Relaxed crystal structures

La2NiSnS6 (P-3m1), relaxed in r2SCAN+rVV10:
{"group": "P-3m1", "cell": {"a": 6.37, "c": 6.74}, "sites": [["La", "2d", "1/3", "2/3", 0.1381], ["Ni", "1a", 0, 0, 0], ["Sn", "1b", 0, 0, 0.5], ["S", "6i", 0.1687, 0.8313, 0.8033]]}

La2NiSnS6 (P21/c), relaxed in r2SCAN+rVV10:
{"group": "P2_1/c", "cell": {"a": 7.77, "b": 13.393, "c": 7.899, "beta": 89.72}, "sites": [["La", "4e", 0.1202, 0.8281, 0.4006], ["La", "4e", 0.6313, 0.8315, 0.4082], ["Ni", "4e", 0.1206, 0.0537, 0.1643], ["Sn", "4e", 0.6293, 0.0587, 0.1573], ["S", "4e", 0.1245, 0.2095, 0.3092], ["S", "4e", 0.6238, 0.2187, 0.3164], ["S", "4e", 0.879, 0.996, 0.3469], ["S", "4e", 0.3727, 0.9929, 0.341], ["S", "4e", 0.8853, 0.1073, 0.978], ["S", "4e", 0.3636, 0.1132, 0.9834]]}

La2NiSnS6 (P21/c), relaxed in r2SCAN+rVV10:
{"group": "P2_1/n", "cell": {"a": 6.469, "b": 7.125, "c": 9.344, "beta": 90.8}, "sites": [["La", "4e", 0.9611, 0.1014, 0.251], ["Ni", "2b", 0.5, 0, 0], ["Sn", "2c", 0.5, 0, 0.5], ["S", "4e", 0.1119, 0.4812, 0.2588], ["S", "4e", 0.6739, 0.309, 0.0512], ["S", "4e", 0.6877, 0.3185, 0.4515]]}

La2NiSnS6 (Pmn21), relaxed in r2SCAN+rVV10:
{"group": "Pmn2_1", "cell": {"a": 3.914, "b": 7.965, "c": 13.278}, "sites": [["La", "2a", 0, 0.1526, 0.83], ["La", "2a", 0, 0.6747, 0.6693], ["Ni", "2a", 0, 0.92, 0.0531], ["Sn", "2a", 0, 0.4014, 0.4451], ["S", "2a", 0, 0.0576, 0.2098], ["S", "2a", 0, 0.5542, 0.2821], ["S", "2a", 0, 0.9086, 0.4898], ["S", "2a", 0, 0.4012, 0.0042], ["S", "2a", 0, 0.7839, 0.8884], ["S", "2a", 0, 0.2545, 0.6078]]}

La2NiSnS6 (P21/c), relaxed in r2SCAN+rVV10:
{"group": "P2_1/c", "cell": {"a": 6.278, "b": 9.144, "c": 7.718, "beta": 107.88}, "sites": [["La", "4e", 0.5066, 0.2502, 0.8767], ["Ni", "2a", 0, 0, 0], ["Sn", "2c", 0, 0, 0.5], ["S", "4e", 0.1448, 0.2423, 0.0362], ["S", "4e", 0.7236, 0.0465, 0.1764], ["S", "4e", 0.7256, 0.0471, 0.6862]]}

La2NiSnS6 (C2/m), relaxed in r2SCAN+rVV10:
{"group": "C2/m", "cell": {"a": 14.333, "b": 4.063, "c": 7.814, "beta": 99.11}, "sites": [["La", "4i", 0.2002, 0, 0.7294], ["Ni", "2d", 0, 0.5, 0.5], ["Sn", "2a", 0, 0, 0], ["S", "4i", 0.5414, 0, 0.7859], ["S", "4i", 0.1698, 0, 0.096], ["S", "4i", 0.65, 0, 0.4776]]}

La2NiSnS6 (Pmc21), relaxed in r2SCAN+rVV10:
{"group": "Pmc2_1", "cell": {"a": 3.993, "b": 53.741, "c": 7.925}, "sites": [["Sn", "2a", 0, 0.0527, 0.5074], ["S", "2a", 0, 0.0527, 0.0074], ["S", "2b", 0.5, 0.0381, 0.6954], ["S", "2b", 0.5, 0.0674, 0.3194], ["La", "2b", 0.5, 0.0171, 0.0813], ["La", "2b", 0.5, 0.0884, 0.9335], ["S", "2a", 0, 0.0102, 0.3637], ["S", "2a", 0, 0.0952, 0.6511], ["Sn", "2a", 0, 0.1581, 0.0074], ["S", "2a", 0, 0.1581, 0.5074], ["S", "2b", 0.5, 0.1728, 0.1954], ["S", "2b", 0.5, 0.1435, 0.8194], ["La", "2b", 0.5, 0.1938, 0.5812], ["La", "2b", 0.5, 0.1225, 0.4335], ["S", "2a", 0, 0.2007, 0.8636], ["S", "2a", 0, 0.1156, 0.1511], ["Sn", "2a", 0, 0.2636, 0.5077], ["S", "2a", 0, 0.2635, 0.0076], ["S", "2b", 0.5, 0.2489, 0.6954], ["S", "2b", 0.5, 0.2782, 0.3194], ["La", "2b", 0.5, 0.2279, 0.0813], ["La", "2b", 0.5, 0.2993, 0.9343], ["S", "2a", 0, 0.2211, 0.3638], ["S", "2a", 0, 0.3061, 0.6515], ["Sn", "2a", 0, 0.37, 0], ["S", "2a", 0, 0.369, 0.51], ["S", "2b", 0.5, 0.3808, 0.1983], ["S", "2b", 0.5, 0.3547, 0.816], ["La", "2b", 0.5, 0.4042, 0.6014], ["La", "2b", 0.5, 0.3332, 0.432], ["S", "2a", 0, 0.4137, 0.861], ["S", "2a", 0, 0.3269, 0.1472], ["S", "2a", 0, 0.427, 0.3458], ["S", "2b", 0.5, 0.462, 0.5828], ["S", "2b", 0.5, 0.4576, 0.106], ["S", "2a", 0, 0.5005, 0.3244], ["Ni", "2a", 0, 0.4396, 0.0853], ["Ni", "2b", 0.5, 0.4214, 0.2258], ["Ni", "2a", 0, 0.4807, 0.5754], ["Ni", "2b", 0.5, 0.4819, 0.3384]]}

La2NiSnS6 (P-1), relaxed in r2SCAN+rVV10:
{"group": "P-1", "cell": {"a": 7.775, "b": 13.397, "c": 8.804, "alpha": 90.04, "beta": 116.23, "gamma": 89.97}, "sites": [["La", "2i", 0.3332, 0.8286, 0.4021], ["La", "2i", 0.8213, 0.831, 0.4063], ["La", "2i", 0.4255, 0.3334, 0.1003], ["La", "2i", 0.9211, 0.3263, 0.0914], ["Ni", "2i", 0.2036, 0.0537, 0.1648], ["Ni", "2i", 0.5382, 0.5542, 0.3346], ["Sn", "2i", 0.7105, 0.0585, 0.1572], ["Sn", "2i", 0.0527, 0.5579, 0.3433], ["S", "2i", 0.2785, 0.21, 0.3076], ["S", "2i", 0.784, 0.2181, 0.318], ["S", "2i", 0.0525, 0.9934, 0.3453], ["S", "2i", 0.5431, 0.9954, 0.3426], ["S", "2i", 0.8739, 0.1071, 0.977], ["S", "2i", 0.3587, 0.1129, 0.9834], ["S", "2i", 0.4697, 0.7099, 0.1883], ["S", "2i", 0.9666, 0.7182, 0.1862], ["S", "2i", 0.2054, 0.4952, 0.1539], ["S", "2i", 0.7028, 0.494, 0.1579], ["S", "2i", 0.3969, 0.6072, 0.5226], ["S", "2i", 0.8734, 0.6132, 0.5164]]}

La2NiSnS6 (P21/m), relaxed in r2SCAN+rVV10:
{"group": "P2_1/m", "cell": {"a": 7.858, "b": 3.942, "c": 13.385, "beta": 89.91}, "sites": [["La", "2e", 0.401, 0.25, 0.8484], ["La", "2e", 0.8998, 0.25, 0.6951], ["Ni", "2e", 0.1562, 0.25, 0.0555], ["Sn", "2e", 0.6697, 0.25, 0.4405], ["S", "2e", 0.3147, 0.25, 0.2077], ["S", "2e", 0.815, 0.25, 0.2772], ["S", "2e", 0.6682, 0.25, 0.0028], ["S", "2e", 0.1474, 0.25, 0.4919], ["S", "2e", 0.0159, 0.25, 0.8984], ["S", "2e", 0.5255, 0.25, 0.617]]}

La2NiSnS6 (Cc), relaxed in r2SCAN+rVV10:
{"group": "Cc", "cell": {"a": 3.975, "b": 37.105, "c": 11.486, "beta": 90.07}, "sites": [["La", "4a", 0.0014, 0.037, -0.0006], ["La", "4a", 0.0013, 0.0691, 0.3354], ["La", "4a", 0.0024, 0.1457, 0.8546], ["La", "4a", 0.5, 0.3277, 0], ["Ni", "4a", 0.0078, 0.2755, 0.1782], ["Ni", "4a", 0.4851, 0.2463, 0.8866], ["Sn", "4a", 0.0015, 0.4462, 0.1704], ["Sn", "4a", 0.5003, 0.1635, 0.1742], ["S", "4a", 0.0014, 0.4467, 0.6665], ["S", "4a", 0.0014, 0.4766, 0.9686], ["S", "4a", 0.0015, 0.0937, 0.598], ["S", "4a", 0.0016, 0.0135, 0.7377], ["S", "4a", 0.0017, 0.4163, 0.3722], ["S", "4a", 0.003, 0.3107, 0.4736], ["S", "4a", 0.0022, 0.338, 0.1771], ["S", "4a", 0.0064, 0.2231, 0.7661], ["S", "4a", 0.4965, 0.2304, 0.4865], ["S", "4a", 0.4984, 0.2964, 0.7513], ["S", "4a", 0.5008, 0.378, 0.6128], ["S", "4a", 0.5007, 0.1286, 0.3704]]}
